Relaxed structures: Pm-3m NbIr3(100) on Pm-3m KTaO3(100)

2 cells of NbIr3(100) on 2 of KTaO3(100), with [01-1] along [011]; the film is strained by +2.4% and +2.4% in the plane and −1.6% along its normal. The learned potential PET-MAD placed the film on the substrate, for up to three pairs of terminations. DFT then relaxed up to 6 Å on each side of the interface, with the rest of the substrate held and the rest of the film rigid, and the same atoms of each slab alone.

The interface (18 Ir, 10 K, 6 Nb, 30 O and 10 Ta atoms), relaxed in r2SCAN+rVV10:
74
Lattice="3.982 3.982 0 -3.982 3.982 0 0 0 46.08" pbc="T T F"
K 3.977 3.984 7.047
O -1.988 5.972 7.191
Ta -1.99 5.973 8.971
O -0.054 1.966 9.109
O -2.013 3.926 9.111
O 2.012 4.031 9.114
O 0.053 5.991 9.114
Ta -1.99 1.99 9.386
K -3.981 3.98 11.208
K 0 3.981 11.184
O 1.992 5.971 11.231
O -1.991 5.971 11.278
Ta -1.991 1.991 13.239
O 0 1.991 13.239
Ta 1.991 1.991 13.239
O -1.991 3.982 13.239
O 1.991 3.982 13.239
O 0 5.973 13.239
K 0 0 15.231
O -1.991 1.991 15.231
O 1.991 1.991 15.231
K 0 3.982 15.231
Ta -1.991 1.991 17.222
O 0 1.991 17.222
Ta 1.991 1.991 17.222
O -1.991 3.982 17.222
O 1.991 3.982 17.222
O 0 5.973 17.222
K 0 0 19.213
O -1.991 1.991 19.213
O 1.991 1.991 19.213
K 0 3.982 19.213
Ta -1.991 1.991 21.204
O 0 1.991 21.204
Ta 1.991 1.991 21.204
O -1.991 3.982 21.204
O 1.991 3.982 21.204
O 0 5.973 21.204
O -1.991 1.992 23.246
O 1.991 1.991 23.208
K -3.981 3.981 23.231
K 0 3.982 23.191
Ta -1.991 5.972 25.056
O -1.982 4.014 25.248
O -0.032 5.963 25.247
Ta -1.991 1.991 25.302
O 0.03 2.002 25.251
O 1.981 3.952 25.25
K 0.001 3.982 26.963
O 1.986 5.976 27.265
Nb 2.002 5.961 29.242
Ir 3.948 4.005 29.608
Nb 1.961 2.012 29.711
Ir -0.021 3.993 29.77
Ir -2.038 3.963 31.449
Ir 0.008 6.009 31.449
Ir -0.048 1.974 31.455
Ir 1.997 4.02 31.454
Nb 1.973 2.001 33.386
Ir -0.021 3.993 33.357
Ir 3.963 3.992 33.385
Nb 1.97 5.985 33.432
Ir -0.021 2.001 35.255
Ir -2.01 3.992 35.256
Ir 1.972 3.992 35.256
Ir -0.021 5.983 35.255
Ir -0.019 3.99 37.211
Ir 3.963 3.99 37.211
Nb 1.973 2.003 37.28
Nb 1.973 5.985 37.28
Ir -0.017 1.997 38.985
Ir -2.008 3.993 38.986
Ir 1.974 3.993 38.986
Ir -0.017 5.979 38.985

The strained slab of Pm-3m NbIr3(100) alone (18 Ir and 6 Nb atoms), relaxed in r2SCAN+rVV10:
24
Lattice="3.982 3.982 0 -3.982 3.982 0 0 0 22.4" pbc="T T F"
Nb 1.964 2.01 6.525
Ir -0.026 3.999 6.538
Ir 3.956 3.999 6.538
Nb 1.964 5.992 6.525
Ir -0.026 2.008 8.337
Ir -2.017 4 8.337
Ir 1.965 4 8.337
Ir -0.026 5.99 8.337
Nb 1.965 2.01 10.335
Ir -0.026 4 10.267
Ir 3.956 4 10.267
Nb 1.965 5.992 10.335
Ir -0.028 2.01 12.158
Ir -2.017 4 12.159
Ir 1.965 4 12.159
Ir -0.028 5.992 12.158
Ir -0.026 3.998 14.114
Ir 3.956 3.998 14.114
Nb 1.966 2.011 14.184
Nb 1.966 5.993 14.184
Ir -0.024 2.006 15.888
Ir -2.015 4.001 15.889
Ir 1.967 4.001 15.889
Ir -0.024 5.988 15.888

The interface (18 Ir, 10 K, 6 Nb, 30 O and 10 Ta atoms), relaxed in r2SCAN+rVV10:
74
Lattice="3.982 3.982 0 -3.982 3.982 0 0 0 46.08" pbc="T T F"
K 3.977 3.984 7.13
O -1.988 5.972 7.273
Ta -1.99 5.973 9.053
O -0.054 1.966 9.191
O -2.013 3.926 9.194
O 2.012 4.031 9.197
O 0.053 5.991 9.197
Ta -1.99 1.99 9.468
K -3.981 3.98 11.29
K 0 3.981 11.267
O 1.992 5.971 11.313
O -1.991 5.971 11.361
Ta -1.991 1.991 13.322
O 0 1.991 13.322
Ta 1.991 1.991 13.322
O -1.991 3.982 13.322
O 1.991 3.982 13.322
O 0 5.973 13.322
K 0 0 15.313
O -1.991 1.991 15.313
O 1.991 1.991 15.313
K 0 3.982 15.313
Ta -1.991 1.991 17.304
O 0 1.991 17.304
Ta 1.991 1.991 17.304
O -1.991 3.982 17.304
O 1.991 3.982 17.304
O 0 5.973 17.304
K 0 0 19.295
O -1.991 1.991 19.295
O 1.991 1.991 19.295
K 0 3.982 19.295
Ta -1.991 1.991 21.286
O 0 1.991 21.286
Ta 1.991 1.991 21.286
O -1.991 3.982 21.286
O 1.991 3.982 21.286
O 0 5.973 21.286
O 1.992 1.993 23.282
K 0.003 3.977 23.284
O 1.989 5.972 23.27
K 0 7.962 23.324
Ta -1.985 5.961 25.132
O 0.043 1.985 25.335
O 1.991 3.936 25.347
O -1.968 4.014 25.318
O -0.035 5.945 25.329
Ta 1.989 5.968 25.467
K 0.037 3.918 27.049
O -2.028 2.06 27.304
Ir -2.147 2.37 29.474
Ir -0.161 0.376 29.555
Ir 1.832 2.362 29.61
Ir -0.181 4.398 29.685
Nb -0.185 2.339 31.262
Nb -0.143 6.395 31.284
Ir -2.178 4.293 31.393
Ir 1.844 4.39 31.392
Ir -0.163 0.378 33.328
Ir -2.156 2.365 33.33
Ir 1.824 2.366 33.308
Ir -0.167 4.356 33.312
Nb -0.167 2.37 35.142
Nb -0.167 6.352 35.142
Ir -2.157 4.358 35.203
Ir 1.825 4.359 35.203
Ir -0.162 0.373 37.15
Ir -2.155 2.367 37.149
Ir 1.827 2.367 37.149
Ir -0.162 4.355 37.15
Nb -0.165 2.37 38.95
Nb -0.165 6.352 38.95
Ir -2.149 4.354 38.96
Ir 1.833 4.354 38.96

The strained slab of Pm-3m NbIr3(100) alone (18 Ir and 6 Nb atoms), relaxed in r2SCAN+rVV10:
24
Lattice="3.982 3.982 0 -3.982 3.982 0 0 0 22.4" pbc="T T F"
Ir -0.162 0.362 6.514
Ir -2.153 2.353 6.514
Ir 1.829 2.353 6.514
Ir -0.162 4.344 6.514
Nb -0.162 2.353 8.194
Nb -0.162 6.335 8.194
Ir -2.153 4.344 8.32
Ir 1.829 4.344 8.32
Ir -0.162 0.361 10.245
Ir -2.153 2.352 10.245
Ir 1.829 2.352 10.245
Ir -0.162 4.344 10.245
Nb -0.163 2.354 12.071
Ir -2.153 4.343 12.132
Ir 1.829 4.343 12.132
Nb -0.163 6.336 12.071
Ir -0.158 0.357 14.078
Ir -2.152 2.351 14.078
Ir 1.83 2.351 14.078
Ir -0.158 4.339 14.078
Nb -0.161 2.354 15.878
Ir -2.145 4.338 15.888
Ir 1.837 4.338 15.888
Nb -0.161 6.336 15.878
